Relaxed structures: Fm-3m ZrC(100) on P-3m1 Nd2O3(0001)

6 cells of ZrC(100) on 5 of Nd2O3(0001), with [01-1] along [1-100]; the film is strained by +0.0% and −3.8% in the plane and +0.8% along its normal. The learned potential PET-MAD placed the film on the substrate, for up to three pairs of terminations. DFT then relaxed up to 6 Å on each side of the interface, with the rest of the substrate held and the rest of the film rigid, and the same atoms of each slab alone.

The interface (30 C, 40 Nd, 60 O and 30 Zr atoms), relaxed in r2SCAN+rVV10:
160
Lattice="0 6.6531 0 -9.6029 -3.3266 0 0 0 48" pbc="T T F"
O -5.762 -1.111 6.72
O -7.683 2.216 6.72
O -3.842 2.216 6.72
O 0 2.216 6.72
O -1.921 5.543 6.72
Nd -7.684 -2.221 7.403
Nd -5.763 1.106 7.403
Nd -1.922 1.106 7.403
Nd -3.843 4.432 7.403
Nd -0.001 4.432 7.403
O -9.6 -3.32 8.972
O -7.679 0.006 8.972
O -3.838 0.006 8.972
O -5.758 3.333 8.972
O -1.917 3.333 8.972
Nd -5.764 -1.11 10.505
Nd -7.685 2.217 10.505
Nd -3.843 2.217 10.505
Nd -0.002 2.217 10.505
Nd -1.923 5.543 10.505
O -7.681 -2.217 11.199
O -9.601 1.11 11.199
O -5.76 1.11 11.199
O -1.919 1.11 11.199
O -3.839 4.436 11.199
O -5.762 -1.109 13.01
O -7.682 2.218 13.01
O -3.841 2.218 13.01
O 0 2.218 13.01
O -1.921 5.544 13.01
Nd -7.682 -2.218 13.652
Nd -5.762 1.109 13.652
Nd -1.921 1.109 13.652
Nd -3.841 4.435 13.652
Nd 0 4.435 13.652
O -7.682 0 15.13
O -3.841 0 15.13
O 0 0 15.13
O -5.762 3.327 15.13
O -1.921 3.327 15.13
Nd -5.762 -1.109 16.607
Nd -7.682 2.218 16.607
Nd -3.841 2.218 16.607
Nd 0 2.218 16.607
Nd -1.921 5.544 16.607
O -7.682 -2.218 17.249
O -5.762 1.109 17.249
O -1.921 1.109 17.249
O -3.841 4.435 17.249
O 0 4.435 17.249
O -5.762 -1.109 18.994
O -7.682 2.218 18.994
O -3.841 2.218 18.994
O 0 2.218 18.994
O -1.921 5.544 18.994
Nd -7.682 -2.218 19.636
Nd -5.762 1.109 19.636
Nd -1.921 1.109 19.636
Nd -3.841 4.435 19.636
Nd 0 4.435 19.636
O -7.682 0 21.113
O -3.841 0 21.113
O 0 0 21.113
O -5.762 3.327 21.113
O -1.921 3.327 21.113
Nd -5.762 -1.109 22.591
Nd -7.682 2.218 22.591
Nd -3.841 2.218 22.591
Nd 0 2.218 22.591
Nd -1.921 5.544 22.591
O -7.682 -2.218 23.233
O -5.762 1.109 23.233
O -1.921 1.109 23.233
O -3.841 4.435 23.233
O 0 4.435 23.233
O -9.595 -1.14 25.022
O -5.77 -1.14 25.02
O -3.814 2.193 24.982
O -7.683 2.312 24.998
O -1.947 5.518 24.983
Nd -9.576 1.112 25.623
Nd -5.788 1.112 25.623
Nd -1.917 1.074 25.622
Nd -3.846 4.402 25.622
Nd -7.683 -2.166 25.744
O -7.678 0.283 27.001
O -3.975 -0.109 27.192
O -5.54 3.202 27.17
O -1.789 3.216 27.198
O -0.225 6.526 27.171
O -7.685 -2.17 28.446
Nd -5.593 -1.17 28.635
Nd -7.682 2.183 28.577
Nd -0.176 2.152 28.641
Nd -3.976 2.16 28.675
Nd -1.785 5.483 28.674
O -2.151 0.976 29.348
O -3.617 4.307 29.347
O -9.478 0.975 29.353
O -5.884 0.977 29.355
Zr -9.31 0.847 31.531
Zr -6.054 0.848 31.532
C -7.676 2.52 31.527
C -7.673 -0.859 31.605
C -4.515 -0.817 31.627
Zr -2.812 0.842 31.591
C -4.449 2.469 31.584
C -1.231 2.506 31.618
Zr -2.95 4.169 31.59
C -1.296 5.796 31.589
Zr -9.256 -2.484 31.779
Zr -6.107 4.168 31.778
C -9.28 -2.495 33.969
Zr -7.68 -0.792 34.002
Zr -4.473 -0.81 33.982
C -9.274 0.842 33.984
C -6.084 0.843 33.985
C -2.879 0.836 33.962
Zr -7.678 2.463 34.001
Zr -4.466 2.479 33.98
Zr -1.283 2.517 33.982
C -6.078 4.157 33.969
C -2.876 4.162 33.962
Zr -1.287 5.806 33.98
Zr -9.279 -2.491 36.353
C -7.679 -0.827 36.353
C -4.478 -0.827 36.353
Zr -9.279 0.836 36.353
Zr -6.078 0.836 36.353
Zr -2.877 0.836 36.353
C -7.679 2.499 36.353
C -4.478 2.499 36.353
C -1.277 2.499 36.353
Zr -6.078 4.162 36.353
Zr -2.877 4.162 36.353
C -1.277 5.826 36.353
C -9.283 -2.492 38.73
Zr -7.68 -0.827 38.688
Zr -4.479 -0.827 38.688
C -9.283 0.834 38.73
C -6.082 0.834 38.73
C -2.881 0.834 38.73
Zr -7.68 2.5 38.688
Zr -4.479 2.5 38.688
Zr -1.278 2.5 38.688
C -6.082 4.161 38.73
C -2.881 4.161 38.73
Zr -1.278 5.827 38.688
Zr -9.282 -2.492 41.005
Zr -9.282 0.835 41.005
Zr -6.081 0.835 41.005
Zr -2.88 0.835 41.005
Zr -6.081 4.161 41.005
Zr -2.88 4.161 41.005
C -7.68 -0.83 41.086
C -4.479 -0.83 41.086
C -7.68 2.496 41.086
C -4.479 2.496 41.086
C -1.278 2.496 41.086
C -1.278 5.823 41.086

The strained slab of Fm-3m ZrC(100) alone (30 C and 30 Zr atoms), relaxed in r2SCAN+rVV10:
60
Lattice="0 6.6531 0 -9.6029 -3.3266 0 0 0 23.04" pbc="T T F"
C -7.678 -0.846 6.784
C -4.477 -0.846 6.784
C -7.678 2.481 6.784
C -4.477 2.48 6.784
C -1.276 2.48 6.784
C -1.276 5.807 6.784
Zr -9.279 -2.508 6.854
Zr -9.279 0.818 6.854
Zr -6.078 0.818 6.854
Zr -2.877 0.818 6.854
Zr -6.078 4.145 6.854
Zr -2.877 4.145 6.854
C -9.279 -2.508 9.129
C -9.279 0.818 9.129
C -6.078 0.818 9.129
C -2.877 0.818 9.129
C -6.078 4.145 9.129
C -2.877 4.145 9.129
Zr -7.678 -0.845 9.166
Zr -4.477 -0.845 9.166
Zr -7.678 2.482 9.166
Zr -4.477 2.482 9.166
Zr -1.276 2.482 9.166
Zr -1.276 5.808 9.166
Zr -9.278 -2.508 11.52
C -7.678 -0.845 11.52
C -4.477 -0.845 11.52
Zr -9.278 0.819 11.52
Zr -6.077 0.819 11.52
Zr -2.876 0.819 11.52
C -7.678 2.482 11.52
C -4.477 2.482 11.52
C -1.276 2.482 11.52
Zr -6.077 4.145 11.52
Zr -2.876 4.145 11.52
C -1.276 5.808 11.52
C -9.282 -2.51 13.897
Zr -7.679 -0.844 13.855
Zr -4.478 -0.844 13.855
C -9.282 0.817 13.897
C -6.081 0.817 13.897
C -2.88 0.817 13.897
Zr -7.679 2.483 13.855
Zr -4.478 2.483 13.855
Zr -1.277 2.482 13.855
C -6.081 4.143 13.897
C -2.88 4.143 13.897
Zr -1.277 5.809 13.855
Zr -9.281 -2.509 16.172
Zr -9.281 0.817 16.172
Zr -6.08 0.817 16.172
Zr -2.879 0.817 16.172
Zr -6.08 4.144 16.172
Zr -2.879 4.144 16.172
C -7.679 -0.848 16.253
C -4.478 -0.848 16.253
C -7.679 2.479 16.253
C -4.478 2.479 16.253
C -1.277 2.479 16.253
C -1.277 5.806 16.253
